Relaxed surfaces of Dy6Ni2Sn (Immm)

Miller indices refer to the conventional cell with roughly a = 9.3 Å, b = 9.7 Å, c = 10.2 Å. A slab's termination, or an adsorbate's site, needn't be the most stable one. Unless it was free, the lattice is the bulk crystal's, which may come from another functional.

A (110) slab with H added as an adsorbate (48 Dy, 1 H, 16 Ni and 8 Sn atoms), relaxed in r2SCAN with the first 38 atoms held:
73
Lattice="10.0835 0 0 0 13.4101 0 0 0 28.7347" pbc="T T F"
Sn 5.042 9.533 6.516
Sn 0 10.704 6.802
Dy 5.042 6.632 7.353
Dy 0 0.325 7.46
Dy 3.079 11.67 7.59
Dy 7.005 11.67 7.59
Dy 1.923 4.916 7.982
Dy 8.161 4.916 7.982
Dy 1.772 8.406 8.272
Dy 8.312 8.406 8.272
Dy 3.305 1.707 8.518
Dy 6.779 1.707 8.518
Ni 5.042 13.083 8.983
Ni 0 6.312 9.093
Ni 3.66 6.87 9.614
Ni 6.423 6.87 9.614
Dy 5.042 9.445 9.592
Ni 1.333 0.49 9.828
Ni 8.75 0.49 9.828
Dy 0 2.85 9.841
Dy 0 11.213 9.844
Dy 5.042 4.434 9.968
Ni 0 8.178 10.715
Ni 5.042 1.514 10.823
Dy 3.295 12.515 10.972
Dy 6.789 12.515 10.972
Dy 1.758 5.806 11.151
Dy 8.325 5.806 11.151
Dy 2.282 9.079 11.645
Dy 7.802 9.079 11.645
Dy 2.729 2.402 11.814
Dy 7.354 2.402 11.814
Dy 0 0.278 12.342
Dy 5.042 6.952 12.304
Sn 0 10.53 13.037
Sn 5.042 10.495 13.003
Sn 5.042 3.844 13.198
Sn 0 3.88 13.231
Dy 5.05 0.691 13.901
Dy 10.069 7.405 13.882
Dy 2.331 11.978 14.409
Dy 7.789 11.979 14.422
Dy 2.749 5.315 14.62
Dy 7.294 5.304 14.608
Dy 6.837 8.589 15.057
Dy 3.291 8.563 15.176
Dy 1.737 1.854 15.272
Dy 8.334 1.858 15.261
Ni 0.023 12.854 15.429
Ni 5.063 6.245 15.545
Dy 0.066 9.936 16.235
Ni 3.705 0.464 16.399
Ni 6.383 0.494 16.42
Dy 5.011 3.176 16.403
Ni 1.284 7.322 16.383
Dy 5.086 11.539 16.397
Dy 10.049 4.925 16.595
Ni 8.69 7.504 16.627
Ni 5.168 8.082 17.152
Ni 0.005 1.312 17.277
Dy 1.739 12.647 17.717
Dy 8.377 12.68 17.711
Dy 6.851 5.953 18.025
Dy 3.248 6.115 18.046
Dy 7.109 9.466 18.234
Dy 3.332 9.482 18.404
Dy 8.092 2.697 18.618
Dy 1.918 2.786 18.644
Dy 5.018 0.659 18.77
Dy 0.261 7.796 18.854
Sn 4.981 3.705 19.43
H 2.439 7.761 19.434
Sn 9.942 4.923 19.675

A (110) slab with CO added as an adsorbate (1 C, 48 Dy, 16 Ni, 1 O and 8 Sn atoms), relaxed in r2SCAN with the first 38 atoms held:
74
Lattice="10.0835 0 0 0 13.4101 0 0 0 28.7347" pbc="T T F"
Sn 5.042 9.533 6.516
Sn 0 10.704 6.802
Dy 5.042 6.632 7.353
Dy 0 0.325 7.46
Dy 3.079 11.67 7.59
Dy 7.005 11.67 7.59
Dy 1.923 4.916 7.982
Dy 8.161 4.916 7.982
Dy 1.772 8.406 8.272
Dy 8.312 8.406 8.272
Dy 3.305 1.707 8.518
Dy 6.779 1.707 8.518
Ni 5.042 13.083 8.983
Ni 0 6.312 9.093
Ni 3.66 6.87 9.614
Ni 6.423 6.87 9.614
Dy 5.042 9.445 9.592
Ni 1.333 0.49 9.828
Ni 8.75 0.49 9.828
Dy 0 2.85 9.841
Dy 0 11.213 9.844
Dy 5.042 4.434 9.968
Ni 0 8.178 10.715
Ni 5.042 1.514 10.823
Dy 3.295 12.515 10.972
Dy 6.789 12.515 10.972
Dy 1.758 5.806 11.151
Dy 8.325 5.806 11.151
Dy 2.282 9.079 11.645
Dy 7.802 9.079 11.645
Dy 2.729 2.402 11.814
Dy 7.354 2.402 11.814
Dy 0 0.278 12.342
Dy 5.042 6.952 12.304
Sn 0 10.53 13.037
Sn 5.042 10.495 13.003
Sn 5.042 3.844 13.198
Sn 0 3.88 13.231
Dy 5.021 0.69 13.915
Dy 0.001 7.407 13.914
Dy 7.76 12.007 14.411
Dy 2.313 11.966 14.477
Dy 2.749 5.285 14.597
Dy 7.311 5.304 14.615
Dy 3.298 8.525 15.089
Dy 6.835 8.566 15.131
Dy 1.715 1.838 15.293
Dy 8.309 1.854 15.283
Ni 0 12.897 15.407
Ni 5.037 6.252 15.54
Dy 0.007 10.015 16.206
Ni 6.294 0.492 16.404
Dy 5.007 3.18 16.399
Ni 1.322 7.349 16.421
Ni 8.786 7.345 16.446
Dy 5.041 11.496 16.414
Ni 3.601 0.44 16.468
Dy 10.08 4.872 16.563
Ni 5.092 8.115 17.117
Ni 10.052 1.354 17.313
Dy 8.331 12.688 17.741
Dy 1.544 12.591 17.849
Dy 3.248 6.068 17.962
Dy 6.879 6.065 18.01
Dy 3.019 9.548 18.201
Dy 7.303 9.654 18.306
O 0.868 10.293 18.497
C 9.485 10.433 18.519
Dy 8.085 2.777 18.636
Dy 4.947 0.688 18.746
Dy 1.901 2.793 18.66
Dy 0.051 8.084 18.878
Sn 5.009 3.739 19.426
Sn 9.979 5.066 19.593

A (110) slab with CO added as an adsorbate (1 C, 48 Dy, 16 Ni, 1 O and 8 Sn atoms), relaxed in r2SCAN with the first 38 atoms held:
74
Lattice="10.0835 0 0 0 13.4101 0 0 0 28.7347" pbc="T T F"
Sn 5.042 9.533 6.516
Sn 0 10.704 6.802
Dy 5.042 6.632 7.353
Dy 0 0.325 7.46
Dy 3.079 11.67 7.59
Dy 7.005 11.67 7.59
Dy 1.923 4.916 7.982
Dy 8.161 4.916 7.982
Dy 1.772 8.406 8.272
Dy 8.312 8.406 8.272
Dy 3.305 1.707 8.518
Dy 6.779 1.707 8.518
Ni 5.042 13.083 8.983
Ni 0 6.312 9.093
Ni 3.66 6.87 9.614
Ni 6.423 6.87 9.614
Dy 5.042 9.445 9.592
Ni 1.333 0.49 9.828
Ni 8.75 0.49 9.828
Dy 0 2.85 9.841
Dy 0 11.213 9.844
Dy 5.042 4.434 9.968
Ni 0 8.178 10.715
Ni 5.042 1.514 10.823
Dy 3.295 12.515 10.972
Dy 6.789 12.515 10.972
Dy 1.758 5.806 11.151
Dy 8.325 5.806 11.151
Dy 2.282 9.079 11.645
Dy 7.802 9.079 11.645
Dy 2.729 2.402 11.814
Dy 7.354 2.402 11.814
Dy 0 0.278 12.342
Dy 5.042 6.952 12.304
Sn 0 10.53 13.037
Sn 5.042 10.495 13.003
Sn 5.042 3.844 13.198
Sn 0 3.88 13.231
Dy 5.031 0.693 13.832
Dy 10.08 7.425 13.93
Dy 2.289 11.998 14.412
Dy 7.789 12.025 14.365
Dy 2.735 5.296 14.588
Dy 7.34 5.292 14.592
Dy 6.814 8.549 15.159
Dy 3.253 8.556 15.178
Dy 1.725 1.871 15.276
Dy 8.352 1.88 15.256
Ni 5.04 6.113 15.428
Ni -0.001 12.855 15.448
Ni 6.362 0.492 16.22
Ni 3.717 0.435 16.282
Dy 10.064 9.976 16.289
Dy 5.084 11.495 16.309
Dy 5.03 3.115 16.385
Ni 1.306 7.367 16.516
Dy 10.076 4.894 16.631
Ni 8.723 7.398 16.56
Ni 5.036 7.864 17.123
Ni 10.078 1.297 17.253
Dy 8.229 12.632 17.706
Dy 1.751 12.673 17.703
Dy 3.243 5.946 17.956
Dy 6.82 5.908 17.967
Dy 6.743 9.531 18.439
Dy 3.369 9.628 18.451
O 6.235 11.819 18.515
Dy 1.953 2.687 18.674
Dy 8.128 2.688 18.658
C 4.946 11.2 18.744
Dy 5.017 0.399 18.768
Dy 10.067 7.769 18.842
Sn 5.037 3.548 19.409
Sn 0 4.88 19.713

A (110) slab (48 Dy, 16 Ni and 8 Sn atoms), relaxed in r2SCAN with the first 38 atoms held:
72
Lattice="10.0835 0 0 0 13.4101 0 0 0 28.7347" pbc="T T F"
Sn 5.042 9.533 6.516
Sn 0 10.704 6.802
Dy 5.042 6.632 7.353
Dy 0 0.325 7.46
Dy 3.079 11.67 7.59
Dy 7.005 11.67 7.59
Dy 1.923 4.916 7.982
Dy 8.161 4.916 7.982
Dy 1.772 8.406 8.272
Dy 8.312 8.406 8.272
Dy 3.305 1.707 8.518
Dy 6.779 1.707 8.518
Ni 5.042 13.083 8.983
Ni 0 6.312 9.093
Ni 3.66 6.87 9.614
Ni 6.423 6.87 9.614
Dy 5.042 9.445 9.592
Ni 1.333 0.49 9.828
Ni 8.75 0.49 9.828
Dy 0 2.85 9.841
Dy 0 11.213 9.844
Dy 5.042 4.434 9.968
Ni 0 8.178 10.715
Ni 5.042 1.514 10.823
Dy 3.295 12.515 10.972
Dy 6.789 12.515 10.972
Dy 1.758 5.806 11.151
Dy 8.325 5.806 11.151
Dy 2.282 9.079 11.645
Dy 7.802 9.079 11.645
Dy 2.729 2.402 11.814
Dy 7.354 2.402 11.814
Dy 0 0.278 12.342
Dy 5.042 6.952 12.304
Sn 0 10.53 13.037
Sn 5.042 10.495 13.003
Sn 5.042 3.844 13.198
Sn 0 3.88 13.231
Dy 5.044 0.687 13.896
Dy 0 7.425 13.926
Dy 2.315 11.974 14.42
Dy 7.776 11.978 14.419
Dy 2.761 5.296 14.591
Dy 7.319 5.299 14.595
Dy 3.277 8.572 15.089
Dy 6.806 8.582 15.079
Dy 1.743 1.861 15.272
Dy 8.336 1.865 15.267
Ni 0.004 12.867 15.423
Ni 5.048 6.2 15.548
Dy 10.082 9.939 16.263
Ni 3.706 0.464 16.396
Ni 6.37 0.485 16.409
Dy 5.033 3.164 16.394
Dy 5.048 11.526 16.395
Dy 10.078 4.93 16.648
Ni 1.375 7.504 16.61
Ni 8.682 7.518 16.636
Ni 5.051 8.071 17.14
Ni 10.072 1.303 17.262
Dy 1.73 12.671 17.715
Dy 8.345 12.675 17.713
Dy 3.264 5.977 17.955
Dy 6.812 5.963 17.973
Dy 3.126 9.466 18.261
Dy 6.97 9.462 18.255
Dy 8.106 2.705 18.647
Dy 1.943 2.716 18.658
Dy 5.027 0.643 18.775
Dy 0.007 7.745 18.878
Sn 5.025 3.675 19.436
Sn 10.048 4.843 19.728

A (100) slab (24 Dy, 8 Ni and 4 Sn atoms), relaxed in r2SCAN:
36
Lattice="9.7071 0 0 0 10.0835 0 0 0 23.7613" pbc="T T F"
Dy 4.854 3.336 7.925
Dy 4.854 6.747 7.925
Dy 3.079 0 8.004
Dy 6.628 0 8.004
Sn 0 5.042 9.09
Sn 0 0 9.512
Ni 4.854 1.31 9.47
Ni 4.854 8.773 9.47
Ni 3.435 5.042 9.618
Ni 6.272 5.042 9.618
Dy 1.881 2.755 9.663
Dy 7.826 2.755 9.663
Dy 1.881 7.328 9.663
Dy 7.826 7.328 9.663
Dy 4.854 3.319 11.3
Dy 4.854 6.765 11.3
Dy 3.158 0 11.501
Dy 6.549 0 11.501
Dy 1.696 5.042 12.26
Dy 8.011 5.042 12.26
Dy 0 1.723 12.461
Dy 0 8.361 12.461
Ni 1.419 0 14.144
Ni 8.288 0 14.144
Dy 2.972 2.287 14.098
Dy 6.735 2.287 14.098
Dy 2.972 7.797 14.098
Dy 6.735 7.797 14.098
Sn 4.854 5.042 14.25
Ni 0 3.732 14.291
Ni 0 6.352 14.291
Sn 4.854 0 14.671
Dy 0 1.706 15.836
Dy 1.774 5.042 15.757
Dy 7.933 5.042 15.757
Dy 0 8.378 15.836

A (100) slab with H added as an adsorbate (24 Dy, 1 H, 8 Ni and 4 Sn atoms), relaxed in r2SCAN with the first 18 atoms held:
37
Lattice="9.7071 0 0 0 10.0835 0 0 0 23.7613" pbc="T T F"
Dy 4.854 3.336 6.675
Dy 4.854 6.747 6.675
Dy 3.079 0 6.754
Dy 6.628 0 6.754
Sn 0 5.042 7.84
Ni 4.854 1.31 8.22
Ni 4.854 8.773 8.22
Sn 0 0 8.262
Dy 1.881 2.755 8.413
Dy 7.826 2.755 8.413
Ni 3.435 5.042 8.368
Ni 6.272 5.042 8.368
Dy 1.881 7.328 8.413
Dy 7.826 7.328 8.413
Dy 4.854 3.319 10.05
Dy 4.854 6.765 10.05
Dy 3.158 0 10.251
Dy 6.549 0 10.251
Dy 8.061 5.038 10.921
Dy 1.767 5.031 11.1
Dy 0.094 8.343 11.228
Dy 0.138 1.763 11.254
Dy 6.844 2.419 12.742
Dy 6.819 7.622 12.71
Ni 1.252 10.081 12.932
Ni 8.164 10.075 12.905
Ni 9.442 3.761 13.035
Sn 4.782 5.042 12.987
Dy 3.103 8.018 13.01
Dy 3.162 2.051 13.111
Ni 9.491 6.351 13.07
Sn 5.426 10.053 13.633
Dy 1.705 4.955 14.474
Dy 0.156 1.81 14.628
Dy 7.818 5.037 14.601
Dy 9.622 8.408 14.601
H 2.192 2.794 14.974

A (100) slab with H added as an adsorbate (24 Dy, 1 H, 8 Ni and 4 Sn atoms), relaxed in r2SCAN with the first 18 atoms held:
37
Lattice="9.7071 0 0 0 10.0835 0 0 0 23.7613" pbc="T T F"
Dy 4.854 3.336 6.675
Dy 4.854 6.747 6.675
Dy 3.079 0 6.754
Dy 6.628 0 6.754
Sn 0 5.042 7.84
Ni 4.854 1.31 8.22
Ni 4.854 8.773 8.22
Sn 0 0 8.262
Dy 1.881 2.755 8.413
Dy 7.826 2.755 8.413
Ni 3.435 5.042 8.368
Ni 6.272 5.042 8.368
Dy 1.881 7.328 8.413
Dy 7.826 7.328 8.413
Dy 4.854 3.319 10.05
Dy 4.854 6.765 10.05
Dy 3.158 0 10.251
Dy 6.549 0 10.251
Dy 8.077 5.042 10.948
Dy 1.764 5.041 11.059
Dy 0.098 1.745 11.243
Dy 0.099 8.336 11.243
Dy 6.832 2.447 12.736
Dy 6.833 7.636 12.738
Ni 8.148 0 12.837
Ni 1.255 -0.001 12.901
Dy 3.103 2.056 13.002
Sn 4.781 5.042 13.005
Dy 3.103 8.028 13.003
Ni 9.485 3.728 13.086
Ni 9.486 6.356 13.09
Sn 5.388 0 13.556
Dy 1.727 5.042 14.406
Dy 7.848 5.041 14.615
Dy 9.644 1.627 14.733
Dy 9.643 8.458 14.733
H 9.466 0.001 16.168

A (100) slab with CO added as an adsorbate (1 C, 24 Dy, 8 Ni, 1 O and 4 Sn atoms), relaxed in r2SCAN with the first 18 atoms held:
38
Lattice="9.7071 0 0 0 10.0835 0 0 0 23.7613" pbc="T T F"
Dy 4.854 3.336 6.675
Dy 4.854 6.747 6.675
Dy 3.079 0 6.754
Dy 6.628 0 6.754
Sn 0 5.042 7.84
Ni 4.854 1.31 8.22
Ni 4.854 8.773 8.22
Sn 0 0 8.262
Dy 1.881 2.755 8.413
Dy 7.826 2.755 8.413
Ni 3.435 5.042 8.368
Ni 6.272 5.042 8.368
Dy 1.881 7.328 8.413
Dy 7.826 7.328 8.413
Dy 4.854 3.319 10.05
Dy 4.854 6.765 10.05
Dy 3.158 0 10.251
Dy 6.549 0 10.251
Dy 1.683 5.027 11.06
Dy 8.023 5.027 11.06
Dy 0 1.782 11.233
Dy 0 8.405 11.192
Dy 2.961 2.29 12.843
Dy 6.746 2.288 12.843
Dy 2.905 7.743 12.85
Dy 6.802 7.745 12.851
Ni 1.414 10.072 12.867
Ni 8.297 10.072 12.868
Ni 0 3.78 12.977
Sn 4.854 5.016 13.01
Ni 0 6.413 13.02
Sn 4.851 10.039 13.259
Dy 0.001 8.416 14.591
Dy 0 1.9 14.801
Dy 1.711 4.995 14.772
Dy 7.996 4.996 14.772
C 0 3.825 15.851
O 0 5.148 16.219

A (100) slab with CO added as an adsorbate (1 C, 24 Dy, 8 Ni, 1 O and 4 Sn atoms), relaxed in r2SCAN with the first 18 atoms held:
38
Lattice="9.7071 0 0 0 10.0835 0 0 0 23.7613" pbc="T T F"
Dy 4.854 3.336 6.675
Dy 4.854 6.747 6.675
Dy 3.079 0 6.754
Dy 6.628 0 6.754
Sn 0 5.042 7.84
Ni 4.854 1.31 8.22
Ni 4.854 8.773 8.22
Sn 0 0 8.262
Dy 1.881 2.755 8.413
Dy 7.826 2.755 8.413
Ni 3.435 5.042 8.368
Ni 6.272 5.042 8.368
Dy 1.881 7.328 8.413
Dy 7.826 7.328 8.413
Dy 4.854 3.319 10.05
Dy 4.854 6.765 10.05
Dy 3.158 0 10.251
Dy 6.549 0 10.251
Dy 8.119 5.043 10.927
Dy 1.823 5.039 11.088
Dy 0.117 1.778 11.206
Dy 0.117 8.31 11.192
Dy 6.873 2.461 12.738
Dy 6.875 7.625 12.728
Ni 1.235 10.078 12.703
Ni 8.208 -0.001 12.861
Sn 4.811 5.046 13.01
Ni 9.578 3.757 13.06
Ni 9.584 6.343 13.061
Dy 3.146 8.252 13.235
Dy 3.145 1.829 13.259
Sn 5.615 10.081 13.786
Dy 1.809 5.054 14.426
C 1.874 0.043 14.514
Dy 7.907 5.05 14.591
Dy 0.019 8.401 14.743
Dy 0.022 1.718 14.757
O 1.04 0.009 15.676

A (100) slab (24 Dy, 8 Ni and 4 Sn atoms), relaxed in r2SCAN with the first 18 atoms held:
36
Lattice="9.7071 0 0 0 10.0835 0 0 0 23.7613" pbc="T T F"
Dy 4.854 3.336 6.675
Dy 4.854 6.747 6.675
Dy 3.079 0 6.754
Dy 6.628 0 6.754
Sn 0 5.042 7.84
Ni 4.854 1.31 8.22
Ni 4.854 8.773 8.22
Sn 0 0 8.262
Dy 1.881 2.755 8.413
Dy 7.826 2.755 8.413
Ni 3.435 5.042 8.368
Ni 6.272 5.042 8.368
Dy 1.881 7.328 8.413
Dy 7.826 7.328 8.413
Dy 4.854 3.319 10.05
Dy 4.854 6.765 10.05
Dy 3.158 0 10.251
Dy 6.549 0 10.251
Dy 8.095 5.042 10.946
Dy 1.79 5.042 11.074
Dy 0.093 1.734 11.229
Dy 0.092 8.349 11.228
Dy 6.811 2.448 12.74
Dy 6.811 7.636 12.739
Ni 1.273 0 12.926
Ni 8.154 0.001 12.942
Dy 3.118 2.042 13.01
Sn 4.796 5.042 12.999
Dy 3.118 8.042 13.01
Ni 9.591 3.739 13.057
Ni 9.591 6.345 13.057
Sn 5.423 0 13.647
Dy 1.784 5.042 14.455
Dy 9.656 1.707 14.604
Dy 7.916 5.042 14.581
Dy 9.654 8.377 14.604

A (110) slab (48 Dy, 16 Ni and 8 Sn atoms), relaxed in RPBE:
72
Lattice="10.2893 0 0 0 13.6075 0 0 0 28.9327" pbc="T T F"
Sn 5.145 9.732 7.71
Sn 0 10.825 8.054
Dy 5.145 6.792 8.612
Dy 0 0.306 8.7
Dy 3.096 11.832 8.863
Dy 7.194 11.832 8.863
Dy 2.007 4.991 9.229
Dy 8.282 4.991 9.229
Dy 1.816 8.513 9.591
Dy 8.474 8.513 9.591
Dy 3.338 1.675 9.805
Dy 6.951 1.675 9.805
Ni 5.145 13.203 10.269
Ni 0 6.367 10.37
Ni 3.764 6.971 10.927
Ni 6.526 6.971 10.927
Dy 5.145 9.62 10.851
Ni 1.323 0.469 11.143
Ni 8.966 0.469 11.143
Dy 0 2.909 11.12
Dy 0 11.342 11.153
Dy 5.145 4.463 11.256
Ni 0 8.287 12.031
Ni 5.145 1.496 12.097
Dy 3.354 12.68 12.302
Dy 6.936 12.68 12.302
Dy 1.794 5.883 12.461
Dy 8.495 5.883 12.461
Dy 2.363 9.217 13.002
Dy 7.927 9.217 13.002
Dy 2.768 2.434 13.143
Dy 7.521 2.434 13.143
Dy 5.145 7.04 13.642
Dy 0 0.269 13.709
Sn 5.145 10.642 14.37
Sn 0 10.662 14.389
Sn 5.145 3.899 14.544
Sn 0 3.918 14.563
Dy 5.145 0.684 15.224
Dy 0 7.521 15.291
Dy 2.376 12.127 15.79
Dy 7.913 12.127 15.79
Dy 2.782 5.343 15.93
Dy 7.507 5.343 15.93
Dy 3.351 8.678 16.471
Dy 6.939 8.678 16.471
Dy 1.791 1.881 16.631
Dy 8.498 1.881 16.631
Ni 0 13.064 16.836
Ni 5.145 6.274 16.901
Dy 0 10.097 17.677
Ni 3.821 0.484 17.789
Ni 6.468 0.484 17.789
Dy 5.145 3.218 17.78
Dy 5.145 11.652 17.813
Ni 1.381 7.59 18.005
Ni 8.908 7.59 18.005
Dy 0 4.94 18.082
Ni 5.145 8.193 18.562
Ni 0 1.357 18.664
Dy 1.807 12.885 19.127
Dy 8.483 12.885 19.127
Dy 3.329 6.048 19.342
Dy 6.96 6.048 19.342
Dy 3.138 9.57 19.704
Dy 7.152 9.57 19.704
Dy 2.049 2.729 20.069
Dy 8.24 2.729 20.069
Dy 5.145 0.647 20.233
Dy 0 7.769 20.32
Sn 5.145 3.736 20.879
Sn 0 4.829 21.223

A (110) slab with H added as an adsorbate (48 Dy, 1 H, 16 Ni and 8 Sn atoms), relaxed in RPBE with the first 52 atoms held:
73
Lattice="10.2893 0 0 0 13.6075 0 0 0 28.9327" pbc="T T F"
Sn 5.145 9.732 6.46
Sn 0 10.825 6.804
Dy 0 0.306 7.45
Dy 5.145 6.792 7.362
Dy 3.096 11.832 7.613
Dy 7.194 11.832 7.613
Dy 2.007 4.991 7.979
Dy 8.282 4.991 7.979
Dy 1.816 8.513 8.341
Dy 8.474 8.513 8.341
Dy 3.338 1.675 8.555
Dy 6.951 1.675 8.555
Ni 5.145 13.203 9.019
Ni 0 6.367 9.12
Dy 5.145 9.62 9.601
Ni 3.764 6.971 9.677
Ni 6.526 6.971 9.677
Ni 1.323 0.469 9.893
Ni 8.966 0.469 9.893
Dy 0 2.909 9.87
Dy 0 11.342 9.903
Dy 5.145 4.463 10.006
Ni 5.145 1.496 10.847
Ni 0 8.287 10.781
Dy 3.354 12.68 11.052
Dy 6.936 12.68 11.052
Dy 1.794 5.883 11.211
Dy 8.495 5.883 11.211
Dy 2.363 9.217 11.752
Dy 7.927 9.217 11.752
Dy 2.768 2.434 11.893
Dy 7.521 2.434 11.893
Dy 5.145 7.04 12.392
Dy 0 0.269 12.459
Sn 5.145 10.642 13.12
Sn 0 10.662 13.139
Sn 0 3.918 13.313
Sn 5.145 3.899 13.294
Dy 5.145 0.684 13.974
Dy 0 7.521 14.041
Dy 2.376 12.127 14.54
Dy 7.913 12.127 14.54
Dy 2.782 5.343 14.68
Dy 7.507 5.343 14.68
Dy 3.351 8.678 15.221
Dy 6.939 8.678 15.221
Dy 1.791 1.881 15.381
Dy 8.498 1.881 15.381
Ni 0 13.064 15.586
Ni 5.145 6.274 15.651
Dy 0 10.097 16.427
Dy 5.145 3.218 16.53
Ni 3.836 0.466 16.457
Ni 6.474 0.477 16.529
Dy 5.145 11.653 16.56
Dy 0 4.932 16.83
Ni 1.389 7.6 16.769
Ni 8.911 7.595 16.758
Ni 5.143 8.194 17.308
Ni 10.275 1.356 17.401
Dy 8.492 12.884 17.878
Dy 1.882 12.966 17.966
Dy 3.337 6.04 18.086
Dy 6.971 6.044 18.087
Dy 3.122 9.578 18.434
Dy 7.157 9.571 18.452
Dy 8.231 2.719 18.813
Dy 2.055 2.678 18.876
Dy 5.031 0.644 18.988
Dy 10.287 7.745 19.074
H 2.821 0.681 19.607
Sn 5.148 3.745 19.617
Sn 10.263 4.803 19.967

A (110) slab with H added as an adsorbate (48 Dy, 1 H, 16 Ni and 8 Sn atoms), relaxed in RPBE with the first 52 atoms held:
73
Lattice="10.2893 0 0 0 13.6075 0 0 0 28.9327" pbc="T T F"
Sn 5.145 9.732 6.46
Sn 0 10.825 6.804
Dy 0 0.306 7.45
Dy 5.145 6.792 7.362
Dy 3.096 11.832 7.613
Dy 7.194 11.832 7.613
Dy 2.007 4.991 7.979
Dy 8.282 4.991 7.979
Dy 1.816 8.513 8.341
Dy 8.474 8.513 8.341
Dy 3.338 1.675 8.555
Dy 6.951 1.675 8.555
Ni 5.145 13.203 9.019
Ni 0 6.367 9.12
Dy 5.145 9.62 9.601
Ni 3.764 6.971 9.677
Ni 6.526 6.971 9.677
Ni 1.323 0.469 9.893
Ni 8.966 0.469 9.893
Dy 0 2.909 9.87
Dy 0 11.342 9.903
Dy 5.145 4.463 10.006
Ni 5.145 1.496 10.847
Ni 0 8.287 10.781
Dy 3.354 12.68 11.052
Dy 6.936 12.68 11.052
Dy 1.794 5.883 11.211
Dy 8.495 5.883 11.211
Dy 2.363 9.217 11.752
Dy 7.927 9.217 11.752
Dy 2.768 2.434 11.893
Dy 7.521 2.434 11.893
Dy 5.145 7.04 12.392
Dy 0 0.269 12.459
Sn 5.145 10.642 13.12
Sn 0 10.662 13.139
Sn 0 3.918 13.313
Sn 5.145 3.899 13.294
Dy 5.145 0.684 13.974
Dy 0 7.521 14.041
Dy 2.376 12.127 14.54
Dy 7.913 12.127 14.54
Dy 2.782 5.343 14.68
Dy 7.507 5.343 14.68
Dy 3.351 8.678 15.221
Dy 6.939 8.678 15.221
Dy 1.791 1.881 15.381
Dy 8.498 1.881 15.381
Ni 0 13.064 15.586
Ni 5.145 6.274 15.651
Dy 0 10.097 16.427
Dy 5.145 3.218 16.53
Ni 3.813 0.479 16.536
Ni 6.463 0.478 16.535
Dy 5.135 11.645 16.55
Ni 8.923 7.558 16.719
Dy 0.006 4.912 16.826
Ni 1.384 7.586 16.751
Ni 5.138 8.197 17.313
Ni 10.287 1.404 17.52
Dy 1.764 12.909 17.872
Dy 8.474 12.868 17.858
Dy 6.972 6.046 18.084
Dy 3.34 6.061 18.088
Dy 3.122 9.588 18.449
Dy 7.13 9.566 18.467
Dy 2.095 2.753 18.819
Dy 8.247 2.691 18.857
Dy 5.123 0.616 18.974
H 9.914 0.795 19.004
Dy 10.276 7.757 19.054
Sn 5.156 3.723 19.623
Sn 10.28 4.821 19.967

A (100) slab (24 Dy, 8 Ni and 4 Sn atoms), relaxed in RPBE:
36
Lattice="9.844 0 0 0 10.2893 0 0 0 23.9383" pbc="T T F"
Dy 3.131 0 8.016
Dy 6.713 0 8.016
Dy 4.922 3.376 7.962
Dy 4.922 6.913 7.962
Sn 0 5.145 9.176
Sn 0 0 9.538
Ni 4.922 1.321 9.551
Ni 4.922 8.969 9.551
Dy 1.907 2.786 9.703
Dy 7.937 2.786 9.703
Ni 3.489 5.145 9.674
Ni 6.355 5.145 9.674
Dy 1.907 7.503 9.703
Dy 7.937 7.503 9.703
Dy 4.922 3.371 11.394
Dy 4.922 6.919 11.394
Dy 3.176 0 11.594
Dy 6.668 0 11.594
Dy 1.746 5.145 12.344
Dy 8.098 5.145 12.344
Dy 0 1.774 12.544
Dy 0 8.515 12.544
Dy 3.015 2.359 14.235
Dy 6.829 2.359 14.235
Dy 3.015 7.931 14.235
Dy 6.829 7.931 14.235
Ni 1.433 0 14.264
Ni 8.411 0 14.264
Ni 0 3.824 14.387
Sn 4.922 5.145 14.4
Ni 0 6.465 14.387
Sn 4.922 0 14.762
Dy 1.791 5.145 15.922
Dy 8.053 5.145 15.922
Dy 0 1.768 15.977
Dy 0 8.521 15.977

A (100) slab with H added as an adsorbate (24 Dy, 1 H, 8 Ni and 4 Sn atoms), relaxed in RPBE with the first 22 atoms held:
37
Lattice="9.844 0 0 0 10.2893 0 0 0 23.9383" pbc="T T F"
Dy 4.922 3.376 6.712
Dy 4.922 6.913 6.712
Dy 3.131 0 6.766
Dy 6.713 0 6.766
Sn 0 5.145 7.926
Sn 0 0 8.288
Ni 4.922 1.321 8.301
Ni 4.922 8.969 8.301
Ni 3.489 5.145 8.424
Ni 6.355 5.145 8.424
Dy 1.907 2.786 8.453
Dy 7.937 2.786 8.453
Dy 1.907 7.503 8.453
Dy 7.937 7.503 8.453
Dy 4.922 3.371 10.144
Dy 4.922 6.919 10.144
Dy 3.176 0 10.344
Dy 6.668 0 10.344
Dy 1.746 5.145 11.094
Dy 8.098 5.145 11.094
Dy 0 1.774 11.294
Dy 0 8.515 11.294
Dy 6.856 2.477 12.943
Dy 6.849 7.791 12.913
Ni 1.221 10.286 13.02
Ni 8.221 10.279 13.016
Dy 3.091 2.179 13.148
Ni 9.577 3.836 13.115
Sn 4.821 5.152 13.125
Dy 3.041 8.097 13.067
Ni 9.655 6.474 13.158
Sn 5.294 10.266 13.604
Dy 1.718 5.056 14.606
Dy 9.757 8.556 14.737
Dy 0.112 1.862 14.755
Dy 7.972 5.147 14.771
H 2.173 2.858 15.078

A (100) slab with H added as an adsorbate (24 Dy, 1 H, 8 Ni and 4 Sn atoms), relaxed in RPBE with the first 22 atoms held:
37
Lattice="9.844 0 0 0 10.2893 0 0 0 23.9383" pbc="T T F"
Dy 4.922 3.376 6.712
Dy 4.922 6.913 6.712
Dy 3.131 0 6.766
Dy 6.713 0 6.766
Sn 0 5.145 7.926
Sn 0 0 8.288
Ni 4.922 1.321 8.301
Ni 4.922 8.969 8.301
Ni 3.489 5.145 8.424
Ni 6.355 5.145 8.424
Dy 1.907 2.786 8.453
Dy 7.937 2.786 8.453
Dy 1.907 7.503 8.453
Dy 7.937 7.503 8.453
Dy 4.922 3.371 10.144
Dy 4.922 6.919 10.144
Dy 3.176 0 10.344
Dy 6.668 0 10.344
Dy 1.746 5.145 11.094
Dy 8.098 5.145 11.094
Dy 0 1.774 11.294
Dy 0 8.515 11.294
Dy 2.984 2.38 13.004
Dy 6.86 2.38 13.004
Ni 0 6.422 12.994
Dy 2.994 7.927 12.988
Dy 6.85 7.927 12.988
Ni 1.414 10.288 13.018
Ni 8.43 10.288 13.018
Ni 0 3.799 13.177
Sn 4.922 5.157 13.155
Sn 4.922 0.017 13.41
Dy 0 1.711 14.749
Dy 1.697 5.233 14.756
Dy 8.147 5.233 14.756
Dy 0 8.32 14.77
H 0 6.184 16
